Relaxed structures: Co2AuSe4

In Co2AuSe4, one Se atom in 16 was replaced by Cl or Te. All runs used one cell of 28 atoms, in which the atoms and the lattice relaxed.

Co2AuSe4 (I41/amd), relaxed in PBEsol:
{"group": "I4_1/amd", "origin": 2, "cell": {"a": 7.136, "c": 10.083}, "sites": [["Au", "4a", 0, 0.25, 0.875], ["Co", "8d", 0, 0, 0.5], ["Se", "16h", 0, 0.0358, 0.2676]]}

Co2AuSe4 (I41/amd), relaxed in HSE06:
{"group": "I4_1/amd", "origin": 2, "cell": {"a": 7.194, "c": 10.194}, "sites": [["Au", "4a", 0, 0.25, 0.875], ["Co", "8d", 0, 0, 0.5], ["Se", "16h", 0, 0.0347, 0.2678]]}

Cl substituting for Se in Co2AuSe4 (I41/amd), 1 in 16, relaxed in PBEsol:
28
Lattice="-5.0644 -5.0644 -0.0279 -5.0297 5.0297 0 -0.0279 -0.0279 -10.0951" pbc="T T T"
Se -6.152 -3.997 -9.021
Se -9.026 -1.122 -9.021
Co -3.805 -3.805 -8.818
Co -1.279 -1.279 -8.825
Se -3.625 -1.466 -8.665
Se -6.496 1.404 -8.665
Au -7.586 -2.556 -7.593
Se -3.628 -3.628 -6.497
Se -1.461 -1.461 -6.524
Co -3.809 -1.281 -6.324
Co -6.311 1.221 -6.324
Se -6.145 -1.115 -6.148
Se -3.966 1.064 -6.136
Au -0.026 -0.026 -5.069
Se -3.978 -1.078 -3.983
Se -6.108 1.052 -3.983
Co -6.323 -1.294 -3.816
Co -3.773 1.257 -3.793
Se -6.502 -3.639 -3.63
Se -8.668 -1.472 -3.63
Au -2.652 -2.652 -2.637
Se -6.528 -1.499 -1.461
Se -3.605 1.425 -1.436
Co -6.327 -3.801 -1.279
Co -8.831 -1.297 -1.279
Se -3.979 -3.979 -1.064
Cl -1.106 -1.106 -1.1
Au -5.074 -0.044 -0.037

Cl substituting for Se in Co2AuSe4 (I41/amd), 1 in 16, relaxed in r2SCAN:
28
Lattice="-5.1188 -5.1188 -0.0217 -5.0876 5.0876 0 -0.0218 -0.0218 -10.1997" pbc="T T T"
Se -6.216 -4.025 -9.094
Se -9.113 -1.129 -9.094
Co -3.838 -3.838 -8.904
Co -1.285 -1.285 -8.906
Se -3.663 -1.469 -8.757
Se -6.557 1.425 -8.757
Au -7.667 -2.579 -7.665
Se -3.665 -3.665 -6.552
Se -1.462 -1.462 -6.578
Co -3.845 -1.286 -6.389
Co -6.374 1.242 -6.389
Se -6.213 -1.125 -6.219
Se -3.999 1.088 -6.206
Au -0.015 -0.015 -5.115
Se -4.016 -1.088 -4.02
Se -6.176 1.072 -4.02
Co -6.389 -1.302 -3.852
Co -3.811 1.276 -3.828
Se -6.565 -3.677 -3.666
Se -8.764 -1.477 -3.666
Au -2.738 -2.738 -2.72
Se -6.588 -1.5 -1.454
Se -3.648 1.44 -1.44
Co -6.397 -3.833 -1.28
Co -8.921 -1.309 -1.28
Se -4.019 -4.019 -1.071
Cl -1.127 -1.127 -1.114
Au -5.12 -0.033 -0.025

Cl substituting for Se in Co2AuSe4 (I41/amd), 1 in 16, relaxed in HSE06:
28
Lattice="-5.1229 -5.1229 -0.0117 -5.0695 5.0695 0 -0.0118 -0.0118 -10.2035" pbc="T T T"
Se -6.205 -4.022 -9.088
Se -9.091 -1.136 -9.088
Co -3.833 -3.833 -8.904
Co -1.276 -1.276 -8.925
Se -3.651 -1.468 -8.748
Se -6.538 1.418 -8.748
Au -7.656 -2.586 -7.646
Se -3.658 -3.658 -6.553
Se -1.452 -1.452 -6.589
Co -3.828 -1.283 -6.388
Co -6.353 1.242 -6.388
Se -6.196 -1.126 -6.205
Se -3.983 1.087 -6.2
Au -5.123 -5.123 -5.129
Se -4.012 -1.092 -4.029
Se -6.161 1.058 -4.029
Co -6.38 -1.311 -3.839
Co -3.801 1.268 -3.825
Se -6.564 -3.679 -3.655
Se -8.749 -1.494 -3.655
Au -2.752 -2.752 -2.716
Se -6.588 -1.519 -1.444
Se -3.64 1.429 -1.443
Co -1.276 1.265 -1.257
Co -3.805 3.794 -1.257
Se -4.024 -4.024 -1.058
Cl -1.118 -1.118 -1.101
Au -5.11 -0.04 -0.026

Te substituting for Se in Co2AuSe4 (I41/amd), 1 in 16, relaxed in PBEsol:
28
Lattice="-5.0537 -5.0537 0.0341 -5.0832 5.0832 0 0.0341 0.0341 -10.1325" pbc="T T T"
Au -4.992 0.091 -10.079
Se -1.065 1.115 -9.04
Se -3.968 4.018 -9.04
Co -3.764 -3.764 -8.835
Co -1.243 -1.243 -8.787
Se -3.588 -1.414 -8.65
Se -6.497 1.495 -8.65
Au -2.525 2.559 -7.603
Se -3.582 -3.582 -6.484
Se -1.423 -1.423 -6.45
Co -3.779 -1.23 -6.315
Co -6.313 1.304 -6.315
Se -6.129 -1.046 -6.143
Se -3.964 1.119 -6.147
Au -5.01 -5.01 -5.002
Se -3.979 -1.046 -3.986
Se -6.129 1.105 -3.986
Co -6.308 -1.225 -3.788
Co -3.783 1.3 -3.79
Se -6.491 -3.564 -3.583
Se -8.648 -1.407 -3.583
Au -2.649 -2.649 -2.646
Se -6.457 -1.374 -1.425
Se -3.604 1.48 -1.445
Co -6.325 -3.717 -1.232
Co -8.8 -1.242 -1.232
Te -1.14 -1.14 -1.126
Se -3.988 -3.988 -1.047

Te substituting for Se in Co2AuSe4 (I41/amd), 1 in 16, relaxed in r2SCAN:
28
Lattice="-5.1009 -5.1009 0.0428 -5.1409 5.1409 0 0.0428 0.0428 -10.2314" pbc="T T T"
Au -5.033 0.108 -10.168
Se -1.077 1.139 -9.122
Se -4.002 4.064 -9.122
Co -3.794 -3.794 -8.914
Co -1.253 -1.253 -8.871
Se -3.624 -1.412 -8.736
Se -6.553 1.517 -8.736
Au -2.551 2.59 -7.682
Se -3.618 -3.618 -6.534
Se -1.427 -1.427 -6.504
Co -3.812 -1.235 -6.37
Co -6.376 1.329 -6.37
Se -6.193 -1.052 -6.205
Se -3.996 1.145 -6.212
Au -5.051 -5.051 -5.04
Se -4.008 -1.054 -4.01
Se -6.195 1.133 -4.01
Co -6.367 -1.226 -3.818
Co -3.818 1.323 -3.827
Se -6.545 -3.596 -3.62
Se -8.737 -1.404 -3.62
Au -2.667 -2.667 -2.666
Se -3.645 1.496 -1.45
Se -6.517 -1.376 -1.426
Co -6.387 -3.749 -1.242
Co -8.89 -1.246 -1.242
Se -4.016 -4.016 -1.06
Te -1.149 -1.149 -1.138

Te substituting for Se in Co2AuSe4 (I41/amd), 1 in 16, relaxed in HSE06:
28
Lattice="-5.089 -5.089 0.0595 -5.131 5.131 0 0.0594 0.0594 -10.2419" pbc="T T T"
Au -5.005 0.126 -10.173
Se -1.062 1.151 -9.146
Se -3.98 4.069 -9.146
Co -3.771 -3.771 -8.912
Co -1.239 -1.239 -8.872
Se -3.602 -1.395 -8.728
Se -6.526 1.529 -8.728
Au -2.537 2.594 -7.687
Se -3.601 -3.601 -6.536
Se -1.418 -1.418 -6.512
Co -3.792 -1.223 -6.365
Co -6.354 1.339 -6.365
Se -6.168 -1.037 -6.188
Se -3.979 1.152 -6.205
Au -5.029 -5.029 -5.032
Se -3.99 -1.041 -4.007
Se -6.172 1.141 -4.007
Co -6.346 -1.215 -3.809
Co -3.804 1.327 -3.826
Se -6.525 -3.583 -3.6
Se -8.714 -1.394 -3.6
Au -2.654 -2.654 -2.658
Se -3.636 1.495 -1.456
Se -6.501 -1.37 -1.429
Co -6.369 -3.736 -1.232
Co -8.867 -1.238 -1.232
Te -1.139 -1.139 -1.12
Se -3.999 -3.999 -1.042
